Relaxed structures: Fm-3m CaF2(111) on P63/m Si3N4(0001)

4 cells of CaF2(111) on 1 of Si3N4(0001), with [1-10] along [11-20]; the film is strained by −1.0% and −1.0% in the plane and +1.1% along its normal. The learned potential PET-MAD placed the film on the substrate, for up to three pairs of terminations. DFT then relaxed up to 6 Å on each side of the interface, with the rest of the substrate held and the rest of the film rigid, and the same atoms of each slab alone.

The interface (24 Ca, 48 F, 52 N and 39 Si atoms), relaxed in r2SCAN+rVV10:
163
Lattice="7.5971 0 0 -3.7985 6.5793 0 0 0 50.4" pbc="T T F"
N -0.004 4.39 6.799
N 5.223 0.261 6.992
N 1.411 1.934 6.999
N 4.756 4.396 6.996
Si 0.042 2.711 7.265
Si -1.481 5.187 7.268
Si 1.431 5.266 7.263
Si 5.189 1.178 8.397
Si 2.226 1.498 8.399
Si 3.978 3.906 8.4
N 3.799 2.194 8.455
N -1.04 2.274 8.495
N 2.345 4.546 8.496
N -1.315 6.343 8.498
N 5.251 0.237 9.918
N 1.377 1.915 9.918
N -0.002 4.386 9.916
N 4.764 4.431 9.919
Si -0.185 2.654 9.97
Si 1.59 5.095 9.972
Si -1.41 5.412 9.972
Si 5.178 1.157 11.381
Si 2.211 1.518 11.381
N -1.023 2.185 11.395
N 3.799 2.193 11.385
Si 4.006 3.905 11.381
N 2.416 4.599 11.395
N -1.394 6.373 11.396
N 5.205 0.201 12.837
N 1.37 1.972 12.837
Si -0.215 2.672 12.837
N 0 4.386 12.837
N 4.821 4.407 12.837
Si 1.592 5.057 12.837
Si -1.377 5.43 12.837
Si 5.176 1.149 14.288
Si 2.206 1.522 14.288
N -1.022 2.172 14.288
N 3.799 2.193 14.288
Si 4.014 3.907 14.288
N 2.428 4.608 14.288
N -1.406 6.378 14.288
N 5.205 0.201 15.74
N 1.37 1.972 15.74
Si -0.215 2.672 15.74
N 0 4.386 15.74
N 4.821 4.407 15.74
Si 1.592 5.057 15.74
Si -1.377 5.43 15.74
Si 5.176 1.149 17.191
Si 2.206 1.522 17.191
N -1.022 2.172 17.191
N 3.799 2.193 17.191
Si 4.014 3.907 17.191
N 2.428 4.608 17.191
N -1.406 6.378 17.191
N 5.205 0.201 18.642
N 1.37 1.972 18.642
Si -0.215 2.672 18.642
N 0 4.386 18.642
N 4.821 4.407 18.642
Si 1.592 5.057 18.642
Si -1.377 5.43 18.642
Si 5.177 1.154 20.101
Si 2.209 1.519 20.101
N -1.02 2.178 20.091
N 3.799 2.193 20.095
Si 4.01 3.907 20.101
N 2.423 4.607 20.09
N -1.402 6.374 20.09
Si -0.19 2.663 21.523
N -0.001 4.387 21.547
Si 1.588 5.082 21.523
Si -1.398 5.414 21.523
N 5.223 0.225 21.562
N 1.382 1.943 21.562
N 4.789 4.411 21.562
N -1.017 2.221 22.987
N 3.798 2.193 23.025
N 2.384 4.588 22.987
N -1.367 6.35 22.988
Si 5.183 1.177 23.056
Si 2.226 1.503 23.057
Si 3.987 3.899 23.057
Si -0.031 2.662 24.297
Si 1.509 5.221 24.298
Si -1.478 5.275 24.298
N 5.236 0.27 24.482
N 1.415 1.91 24.483
N 0 4.386 24.54
N 4.745 4.399 24.482
F -0.675 2.346 25.837
F 2.106 4.822 25.837
F -1.429 5.992 25.837
F 3.8 2.194 26.572
Ca 5.533 0.92 26.782
Ca 1.83 1.328 26.783
Ca 4.034 4.332 26.783
Ca 0.001 4.386 27.08
F 0.001 0 27.433
F 1.732 3.308 27.802
F -1.8 3.428 27.802
F 0.069 6.426 27.802
F 1.886 1.074 29.221
F 5.725 1.098 29.22
F 3.785 4.41 29.221
F 0.001 4.387 29.431
Ca 0 0.001 30.048
Ca 3.799 0.011 30.105
Ca 1.908 3.285 30.105
Ca 5.689 3.286 30.105
F 0.003 2.164 30.892
F 3.799 2.194 30.883
F -1.926 5.496 30.892
F 1.924 5.5 30.892
F 0 0.001 32.45
F 3.799 0.001 32.45
F -1.899 3.29 32.45
F 1.899 3.29 32.45
Ca 0 2.194 33.251
Ca 3.799 2.194 33.251
Ca -1.899 5.484 33.251
Ca 1.899 5.484 33.251
F 1.899 1.097 34.052
F 5.698 1.097 34.052
F 0 4.387 34.052
F 3.799 4.387 34.052
F 0 2.194 35.618
F 3.799 2.194 35.618
F -1.899 5.483 35.618
F 1.899 5.483 35.618
Ca 1.899 1.097 36.42
Ca 5.698 1.097 36.42
Ca 0 4.387 36.42
Ca 3.799 4.387 36.42
F 0 0.001 37.221
F 3.799 0.001 37.221
F -1.899 3.29 37.221
F 1.899 3.29 37.221
F 1.899 1.096 38.789
F 5.698 1.096 38.789
F 0 4.385 38.789
F 3.798 4.385 38.789
Ca 3.795 0.001 39.596
Ca 7.594 0.001 39.596
Ca 1.896 3.29 39.596
Ca 5.694 3.29 39.596
F 0 2.194 40.396
F 3.799 2.194 40.396
F -1.899 5.484 40.396
F 1.9 5.484 40.396
F 0.003 0.001 41.937
F 3.802 0.001 41.937
F -1.896 3.29 41.937
F 1.903 3.29 41.937
Ca 0.001 2.193 42.745
Ca 3.8 2.193 42.745
Ca -1.898 5.482 42.745
Ca 1.901 5.482 42.745
F 1.903 1.1 43.573
F 5.701 1.1 43.573
F 0.003 4.389 43.573
F 3.802 4.389 43.573

The strained slab of Fm-3m CaF2(111) alone (24 Ca and 48 F atoms), relaxed in r2SCAN+rVV10:
72
Lattice="7.5971 0 0 -3.7985 6.5793 0 0 0 30.72" pbc="T T F"
F 0.004 2.195 6.647
F 3.803 2.195 6.647
F -1.895 5.484 6.647
F 1.904 5.484 6.647
Ca 1.903 1.098 7.463
Ca 5.702 1.098 7.463
Ca 0.004 4.388 7.463
Ca 3.803 4.388 7.463
F 0.004 0.001 8.268
F 3.803 0.001 8.268
F -1.895 3.291 8.268
F 1.903 3.291 8.268
F 1.902 1.098 9.81
F 5.701 1.098 9.81
F 0.003 4.387 9.81
F 3.801 4.387 9.81
Ca 0.002 0.001 10.614
Ca 3.801 0.001 10.614
Ca -1.897 3.291 10.614
Ca 1.902 3.291 10.614
F 0.002 2.194 11.413
F 3.801 2.194 11.413
F -1.897 5.484 11.413
F 1.902 5.484 11.413
F 0.001 0.001 12.976
F 3.799 0.001 12.976
F -1.899 3.291 12.976
F 1.9 3.291 12.976
Ca 0.001 2.194 13.777
Ca 3.799 2.194 13.777
Ca -1.899 5.484 13.777
Ca 1.9 5.484 13.777
F 1.9 1.097 14.578
F 5.698 1.097 14.578
F 0.001 4.387 14.578
F 3.799 4.387 14.578
F 0.001 2.194 16.144
F 3.799 2.194 16.144
F -1.899 5.484 16.144
F 1.9 5.484 16.144
Ca 1.9 1.098 16.946
Ca 5.698 1.098 16.946
Ca 0.001 4.387 16.946
Ca 3.799 4.387 16.946
F 0.001 0.001 17.747
F 3.799 0.001 17.747
F -1.899 3.291 17.747
F 1.9 3.291 17.747
F 1.9 1.096 19.315
F 5.698 1.096 19.315
F 0 4.386 19.315
F 3.799 4.386 19.315
Ca 3.796 0.001 20.122
Ca 7.594 0.001 20.122
Ca 1.896 3.29 20.122
Ca 5.695 3.29 20.122
F 0.001 2.194 20.922
F 3.799 2.194 20.922
F -1.898 5.484 20.922
F 1.9 5.484 20.922
F 0.004 0.001 22.463
F 3.802 0.001 22.463
F -1.896 3.291 22.463
F 1.903 3.291 22.463
Ca 0.002 2.193 23.271
Ca 3.8 2.193 23.271
Ca -1.897 5.482 23.271
Ca 1.901 5.482 23.271
F 1.903 1.1 24.099
F 5.702 1.1 24.099
F 0.004 4.389 24.099
F 3.802 4.389 24.099
